Relaxed structures: Pm-3m RuAl(100) on F-43m GaP(100)

13 cells of RuAl(100) on 8 of GaP(100), with [02-3] along [001]; the film is strained by +1.2% and +1.2% in the plane and −0.9% along its normal. The learned potential PET-MAD placed the film on the substrate, for up to three pairs of terminations. DFT then relaxed up to 6 Å on each side of the interface, with the rest of the substrate held and the rest of the film rigid, and the same atoms of each slab alone.

The interface (52 Al, 56 Ga, 56 P and 52 Ru atoms), relaxed in r2SCAN+rVV10:
216
Lattice="7.6854 7.6854 0 -7.6854 7.6854 0 0 0 43.2" pbc="T T F"
Ga 1.922 1.923 7.458
Ga -1.921 5.766 7.458
Ga 5.764 5.766 7.458
Ga 1.922 9.608 7.458
P -1.916 3.591 7.589
P 1.925 4.096 7.588
P -5.759 7.434 7.589
P 1.927 7.434 7.589
P -1.918 7.939 7.588
P 5.767 7.939 7.588
P -1.916 11.277 7.589
P 1.925 11.782 7.588
Ga -3.838 3.842 9.035
Ga 0.003 3.841 9.036
Ga -7.681 7.685 9.035
Ga -3.84 7.684 9.036
Ga 0.005 7.685 9.035
Ga 3.846 7.684 9.036
Ga -3.838 11.527 9.035
Ga 0.003 11.527 9.036
P 0.007 1.92 10.42
P -3.836 5.762 10.42
P -0.002 5.763 10.419
P 3.849 5.762 10.42
P -3.845 9.605 10.419
P 0.007 9.605 10.42
P 3.841 9.605 10.419
P -0.002 13.448 10.419
Ga -1.92 1.922 11.767
Ga -5.763 5.765 11.767
Ga -1.917 5.763 11.775
Ga 1.923 5.765 11.767
Ga -5.759 9.606 11.775
Ga -1.92 9.607 11.767
Ga 1.926 9.606 11.775
Ga -1.917 13.449 11.775
P -1.921 3.843 13.128
P 1.921 3.843 13.128
P -5.764 7.685 13.128
P -1.921 7.685 13.128
P 1.921 7.685 13.128
P 5.764 7.685 13.128
P -1.921 11.528 13.128
P 1.921 11.528 13.128
Ga 0 0 14.487
Ga -3.843 3.843 14.487
Ga 0 3.843 14.487
Ga 3.843 3.843 14.487
Ga -3.843 7.685 14.487
Ga 0 7.685 14.487
Ga 3.843 7.685 14.487
Ga 0 11.528 14.487
P 0 1.921 15.845
P -3.843 5.764 15.845
P 0 5.764 15.845
P 3.843 5.764 15.845
P -3.843 9.607 15.845
P 0 9.607 15.845
P 3.843 9.607 15.845
P 0 13.45 15.845
Ga -1.921 1.921 17.204
Ga 1.921 1.921 17.204
Ga -5.764 5.764 17.204
Ga -1.921 5.764 17.204
Ga 1.921 5.764 17.204
Ga 5.764 5.764 17.204
Ga -1.921 9.607 17.204
Ga 1.921 9.607 17.204
P -1.921 3.843 18.563
P 1.921 3.843 18.563
P -5.764 7.685 18.563
P -1.921 7.685 18.563
P 1.921 7.685 18.563
P 5.764 7.685 18.563
P -1.921 11.528 18.563
P 1.921 11.528 18.563
Ga -0.002 0.005 19.935
Ga -0.012 3.811 19.909
Ga -3.843 7.671 19.917
Ga 0 7.753 19.895
Ga -3.848 11.504 19.905
Ga 0.011 11.472 19.865
Ga 3.852 7.722 19.96
Ga 3.852 11.491 19.978
P -0.037 5.798 21.153
P -0.001 13.366 21.185
P 0.061 1.925 21.337
P 3.872 5.742 21.252
P -3.854 5.77 21.345
P -3.851 9.581 21.281
P 0.073 9.648 21.298
P 3.763 9.604 21.454
Ga 1.876 5.822 22.463
Ga -1.88 5.812 22.603
Ga -1.891 9.647 22.564
Ga -1.888 12.978 22.575
Ga 1.864 13.383 22.642
Ga 5.743 9.369 22.653
Ga 2.01 2.061 22.812
Ga 1.843 9.749 22.995
P 6.398 7.272 23.771
P -6.797 7.507 23.91
P 1.509 7.615 23.898
P 2.124 4.097 23.96
Ga -4.395 7.924 24.274
Ga 0.754 11.743 24.288
Ga -0.562 2.576 24.489
P -1.649 8.414 24.534
P -2.313 11.343 24.456
Ga 4.179 6.724 24.562
P -4.036 4.712 24.656
P -1.008 5.401 24.688
Ru -5.823 6.035 25.415
Ru -1.162 13.158 25.447
Ru 1.256 1.303 25.585
Ru 3.614 4.643 25.619
Ru -2.826 6.605 25.604
Ru 0.009 7.273 25.618
Ru 5.832 8.471 25.644
Ru -0.592 10.206 25.634
Ru 0.668 4.259 25.71
Ru 2.753 8.229 25.697
Ru -3.354 9.573 25.677
Ru -2.306 3.758 25.778
Ru 2.55 10.71 25.752
Al 0.654 11.996 27.144
Al 0.039 14.95 27.087
Al 2.431 3.05 27.25
Al 1.85 6.092 27.175
Al 4.745 6.652 27.191
Al -4.664 7.821 27.195
Al -2.271 11.39 27.244
Al -0.493 2.496 27.268
Al -4.076 4.898 27.298
Al -1.108 5.476 27.314
Al -1.713 8.439 27.289
Al 1.118 9.053 27.347
Al 4.253 9.645 27.346
Ru 1.245 1.303 28.623
Ru 3.592 4.899 28.609
Ru -5.875 6.075 28.578
Ru 2.997 7.843 28.625
Ru 5.992 8.406 28.634
Ru -1.111 13.184 28.583
Ru -2.284 3.716 28.708
Ru 0.673 4.298 28.667
Ru -2.899 6.663 28.657
Ru 0.052 7.235 28.668
Ru -3.479 9.604 28.665
Ru -0.553 10.247 28.685
Ru 2.406 10.826 28.666
Al -0.515 2.505 30.135
Al 2.429 3.103 30.127
Al -4.098 4.902 30.14
Al 1.84 6.073 30.137
Al 4.788 6.655 30.116
Al -4.68 7.831 30.128
Al -1.713 8.432 30.147
Al 1.245 9.024 30.143
Al 4.195 9.602 30.137
Al -2.322 11.422 30.129
Al 0.645 12.012 30.128
Al 0.063 14.923 30.128
Al -1.116 5.483 30.159
Ru 1.241 1.34 31.603
Ru -2.306 3.705 31.603
Ru 0.65 4.296 31.603
Ru 3.606 4.887 31.603
Ru -5.853 6.069 31.603
Ru -2.897 6.661 31.603
Ru 0.059 7.252 31.603
Ru 3.015 7.843 31.603
Ru 5.971 8.434 31.603
Ru -3.489 9.617 31.603
Ru -0.532 10.208 31.603
Ru 2.423 10.799 31.603
Ru -1.124 13.164 31.603
Al -0.532 2.523 33.034
Al 2.424 3.114 33.034
Al -4.079 4.888 33.034
Al -1.123 5.479 33.034
Al 1.833 6.07 33.034
Al 4.789 6.662 33.034
Al -4.67 7.844 33.034
Al -1.714 8.435 33.034
Al 1.242 9.026 33.034
Al 4.198 9.617 33.034
Al -2.305 11.391 33.034
Al 0.651 11.982 33.034
Al 0.059 14.938 33.034
Ru 1.241 1.34 34.595
Ru -2.306 3.704 34.595
Ru 0.65 4.296 34.595
Ru 3.606 4.887 34.595
Ru -5.853 6.069 34.595
Ru -2.897 6.66 34.595
Ru 0.059 7.252 34.595
Ru 3.015 7.843 34.595
Ru 5.971 8.434 34.595
Ru -3.488 9.616 34.595
Ru -0.532 10.207 34.595
Ru 2.424 10.799 34.595
Ru -1.124 13.163 34.595
Al -0.533 2.525 35.829
Al 2.423 3.116 35.829
Al -4.08 4.89 35.829
Al -1.124 5.481 35.829
Al 1.832 6.072 35.829
Al 4.788 6.663 35.829
Al -4.671 7.846 35.829
Al -1.715 8.437 35.829
Al 1.241 9.028 35.829
Al 4.197 9.62 35.829
Al -2.306 11.393 35.829
Al 0.65 11.984 35.829
Al 0.059 14.94 35.829

The strained slab of Pm-3m RuAl(100) alone (52 Al and 52 Ru atoms), relaxed in r2SCAN+rVV10:
104
Lattice="7.6854 7.6854 0 -7.6854 7.6854 0 0 0 24" pbc="T T F"
Ru 1.541 1.576 7.014
Ru 0.495 4.015 7.006
Ru 3.788 5.058 7.025
Ru -5.563 5.856 7.019
Ru -2.985 6.399 7.027
Ru 0.121 7.436 7.01
Ru 3.194 7.546 7.037
Ru 5.784 8.097 6.982
Ru -0.84 9.898 7.016
Ru 2.716 11.042 6.973
Ru -1.347 13.283 7.024
Ru -2.356 3.935 7.054
Ru -3.452 9.626 7.075
Al 1.373 9.061 8.337
Al 0.591 11.905 8.319
Al 0.19 14.931 8.323
Al -0.604 2.371 8.39
Al 1.769 5.961 8.409
Al 2.524 3.223 8.477
Al -1.031 5.529 8.467
Al -4.618 7.784 8.479
Al -1.798 8.252 8.498
Al 4.234 9.573 8.461
Al -2.307 11.39 8.519
Al -4.03 4.856 8.672
Al 4.802 6.614 8.678
Ru 1.293 1.334 9.814
Ru -0.525 10.13 9.799
Ru -2.242 3.667 9.894
Ru 0.64 4.219 9.861
Ru 3.615 4.868 9.947
Ru -5.866 6.021 9.865
Ru 0.119 7.262 9.865
Ru 3 7.799 9.881
Ru 6.013 8.39 9.879
Ru -3.471 9.584 9.898
Ru 2.435 10.752 9.857
Ru -1.047 13.134 9.873
Ru -2.872 6.609 9.96
Al -0.495 2.463 11.373
Al 2.433 3.067 11.379
Al -4.073 4.826 11.395
Al -1.066 5.448 11.374
Al 1.825 6.025 11.371
Al 4.827 6.636 11.398
Al -4.673 7.811 11.37
Al -1.676 8.411 11.378
Al 1.262 9.009 11.371
Al 4.219 9.576 11.355
Al -2.254 11.347 11.367
Al 0.667 11.912 11.353
Al 0.102 14.922 11.359
Ru 1.267 1.301 12.819
Ru -2.28 3.666 12.819
Ru 0.676 4.257 12.819
Ru 3.632 4.848 12.819
Ru -5.827 6.031 12.819
Ru -2.872 6.622 12.819
Ru 0.084 7.213 12.819
Ru 3.04 7.804 12.819
Ru 5.996 8.395 12.819
Ru -3.463 9.578 12.819
Ru -0.507 10.169 12.819
Ru 2.449 10.76 12.819
Ru -1.098 13.125 12.819
Al -0.506 2.484 14.249
Al 2.45 3.076 14.249
Al -4.053 4.849 14.249
Al -1.097 5.44 14.249
Al 1.859 6.031 14.249
Al 4.815 6.623 14.249
Al -4.644 7.805 14.249
Al -1.688 8.396 14.249
Al 1.268 8.987 14.249
Al 4.224 9.579 14.249
Al -2.28 11.352 14.249
Al 0.676 11.943 14.249
Al 0.085 14.899 14.249
Ru 1.267 1.301 15.811
Ru -2.28 3.666 15.811
Ru 0.676 4.257 15.811
Ru 3.632 4.848 15.811
Ru -5.827 6.03 15.811
Ru -2.871 6.621 15.811
Ru 0.085 7.213 15.811
Ru 3.041 7.804 15.811
Ru 5.996 8.395 15.811
Ru -3.463 9.577 15.811
Ru -0.507 10.169 15.811
Ru 2.449 10.76 15.811
Ru -1.098 13.125 15.811
Al -0.507 2.486 17.044
Al 2.449 3.078 17.044
Al -4.054 4.851 17.044
Al -1.098 5.442 17.044
Al 1.858 6.033 17.044
Al 4.814 6.625 17.044
Al -4.645 7.807 17.044
Al -1.689 8.398 17.044
Al 1.267 8.989 17.044
Al 4.223 9.581 17.044
Al -2.28 11.354 17.044
Al 0.676 11.945 17.044
Al 0.085 14.901 17.044

The interface (52 Al, 56 Ga, 56 P and 52 Ru atoms), relaxed in r2SCAN+rVV10:
216
Lattice="7.6854 7.6854 0 -7.6854 7.6854 0 0 0 43.2" pbc="T T F"
P -1.919 3.831 6.704
P -5.761 7.674 6.704
P 1.924 7.674 6.704
P -1.919 11.517 6.704
Ga -3.376 3.841 8.397
Ga -0.467 3.842 8.402
Ga -7.219 7.684 8.397
Ga -4.31 7.685 8.402
Ga 0.466 7.684 8.397
Ga 3.375 7.685 8.402
Ga -3.376 11.527 8.397
Ga -0.467 11.527 8.402
P 0.002 1.92 9.679
P -3.841 5.763 9.679
P 0 5.765 9.679
P 3.845 5.763 9.679
P -3.843 9.608 9.679
P 0.002 9.605 9.679
P 3.843 9.608 9.679
P 0 13.45 9.679
Ga 1.923 1.947 11.059
Ga 1.922 5.737 11.058
Ga -1.92 5.79 11.059
Ga 5.765 5.79 11.059
Ga -1.92 9.58 11.058
Ga 1.923 9.632 11.059
Ga 5.765 9.58 11.058
Ga 1.922 13.422 11.058
P -1.922 3.842 12.402
P 1.921 3.842 12.428
P -5.765 7.684 12.402
P -1.922 7.685 12.428
P 1.92 7.684 12.402
P 5.763 7.685 12.428
P -1.922 11.527 12.402
P 1.921 11.527 12.428
Ga 0 0 13.768
Ga -3.843 3.843 13.768
Ga 0 3.843 13.768
Ga 3.843 3.843 13.768
Ga -3.843 7.685 13.768
Ga 0 7.685 13.768
Ga 3.843 7.685 13.768
Ga 0 11.528 13.768
P 0 1.921 15.126
P -3.843 5.764 15.126
P 0 5.764 15.126
P 3.843 5.764 15.126
P -3.843 9.607 15.126
P 0 9.607 15.126
P 3.843 9.607 15.126
P 0 13.45 15.126
Ga -1.921 1.921 16.485
Ga 1.921 1.921 16.485
Ga -5.764 5.764 16.485
Ga -1.921 5.764 16.485
Ga 1.921 5.764 16.485
Ga 5.764 5.764 16.485
Ga -1.921 9.607 16.485
Ga 1.921 9.607 16.485
P -1.921 3.843 17.844
P 1.921 3.843 17.844
P -5.764 7.685 17.844
P -1.921 7.685 17.844
P 1.921 7.685 17.844
P 5.764 7.685 17.844
P -1.921 11.528 17.844
P 1.921 11.528 17.844
Ga 0 0 19.202
Ga -3.843 3.843 19.202
Ga 0 3.843 19.202
Ga 3.843 3.843 19.202
Ga -3.843 7.685 19.202
Ga 0 7.685 19.202
Ga 3.843 7.685 19.202
Ga 0 11.528 19.202
P 0.011 1.956 20.434
P 3.902 5.761 20.467
P 0.112 13.427 20.537
P -0.115 5.758 20.593
P -3.757 9.569 20.604
P -0.191 9.597 20.588
P 3.734 9.632 20.565
P -3.724 5.775 20.682
Ga -1.895 2.022 21.722
Ga 1.938 5.704 21.682
Ga 1.908 1.932 21.763
Ga -1.856 13.417 21.784
Ga 1.694 9.701 21.908
Ga -5.667 5.784 21.999
Ga -1.88 5.907 22.35
Ga -1.975 9.459 22.32
P 5.817 7.748 22.918
P 2.297 3.842 22.971
P 1.663 7.574 22.98
P -6.165 7.778 23.098
P -1.715 11.645 23.323
P -2.013 3.718 23.362
P 1.81 11.549 23.435
Ga 3.725 8.231 23.677
P -2.022 7.651 24.147
Ga 3.677 10.544 24.571
Ga 7.212 7.786 24.786
Ga -0.074 12.536 24.846
Ga 1.032 6.579 25.016
Ga -5.233 8.558 25.012
Ga -3.28 11.86 24.96
Ga 1.66 3.696 25.1
P -1.179 3.195 25.339
P -4.649 5.585 25.467
P 0.456 9.575 25.461
P 4.101 7.116 25.601
Ru -3.428 7.329 26.165
Ru -0.735 7.805 26.205
Ru 1.776 11.378 26.21
Ru 0.442 1.896 26.335
Ru -6.52 6.594 26.322
Ru 5.237 9.075 26.299
Ru -2.958 4.32 26.372
Ru 5.894 6.051 26.391
Ru 2.31 8.465 26.371
Ru -1.253 10.811 26.362
Ru -0.087 4.858 26.458
Ru 2.872 5.491 26.486
Ru -4.207 10.217 26.521
Al 1.672 3.66 27.946
Al -1.829 6.1 27.904
Al 1.101 6.725 27.938
Al 7.019 7.838 27.894
Al -5.38 8.381 27.896
Al -2.392 9.024 27.897
Al 3.513 10.226 27.861
Al -0.007 12.525 27.889
Al -1.213 3.08 28.017
Al -4.789 5.494 27.987
Al 0.508 9.605 27.968
Al -3.009 11.995 27.961
Al 4.095 7.246 28.066
Ru -3.009 4.295 29.345
Ru -3.591 7.261 29.335
Ru 1.732 11.373 29.329
Ru 0.549 1.896 29.386
Ru -0.049 4.896 29.387
Ru 2.875 5.465 29.405
Ru 5.881 6.053 29.374
Ru -6.571 6.655 29.351
Ru -0.662 7.843 29.355
Ru 2.313 8.451 29.363
Ru 5.269 9.025 29.369
Ru -4.202 10.196 29.384
Ru -1.233 10.8 29.35
Al -1.237 3.115 30.848
Al -4.787 5.477 30.836
Al -1.837 6.063 30.836
Al 1.121 6.677 30.847
Al 7.037 7.83 30.847
Al -5.366 8.411 30.842
Al -2.416 9.03 30.837
Al 0.533 9.618 30.845
Al 3.495 10.213 30.839
Al -3.004 11.973 30.842
Al -0.038 12.558 30.838
Al 1.711 3.69 30.853
Al 4.086 7.25 30.855
Ru 0.537 1.927 32.311
Ru -3.01 4.292 32.311
Ru -0.054 4.883 32.311
Ru 2.902 5.474 32.311
Ru 5.858 6.065 32.311
Ru -6.557 6.657 32.311
Ru -3.601 7.248 32.311
Ru -0.645 7.839 32.311
Ru 2.311 8.43 32.311
Ru 5.267 9.021 32.311
Ru -4.192 10.204 32.311
Ru -1.236 10.795 32.311
Ru 1.72 11.386 32.311
Al -1.236 3.11 33.742
Al 1.72 3.701 33.742
Al -4.783 5.475 33.742
Al -1.827 6.066 33.742
Al 1.129 6.657 33.742
Al 4.085 7.249 33.742
Al 7.041 7.84 33.742
Al -5.374 8.431 33.742
Al -2.418 9.022 33.742
Al 0.538 9.613 33.742
Al 3.494 10.204 33.742
Al -3.009 11.978 33.742
Al -0.053 12.569 33.742
Ru 0.537 1.927 35.303
Ru -3.01 4.291 35.303
Ru -0.054 4.883 35.303
Ru 2.902 5.474 35.303
Ru 5.858 6.065 35.303
Ru -6.557 6.656 35.303
Ru -3.601 7.247 35.303
Ru -0.645 7.838 35.303
Ru 2.311 8.43 35.303
Ru 5.267 9.021 35.303
Ru -4.192 10.203 35.303
Ru -1.236 10.795 35.303
Ru 1.72 11.386 35.303
Al -1.236 3.112 36.537
Al 1.72 3.703 36.537
Al -4.783 5.477 36.537
Al -1.827 6.068 36.537
Al 1.129 6.659 36.537
Al 4.085 7.251 36.537
Al 7.04 7.842 36.537
Al -5.375 8.433 36.537
Al -2.419 9.024 36.537
Al 0.537 9.615 36.537
Al 3.493 10.207 36.537
Al -3.01 11.98 36.537
Al -0.054 12.571 36.537
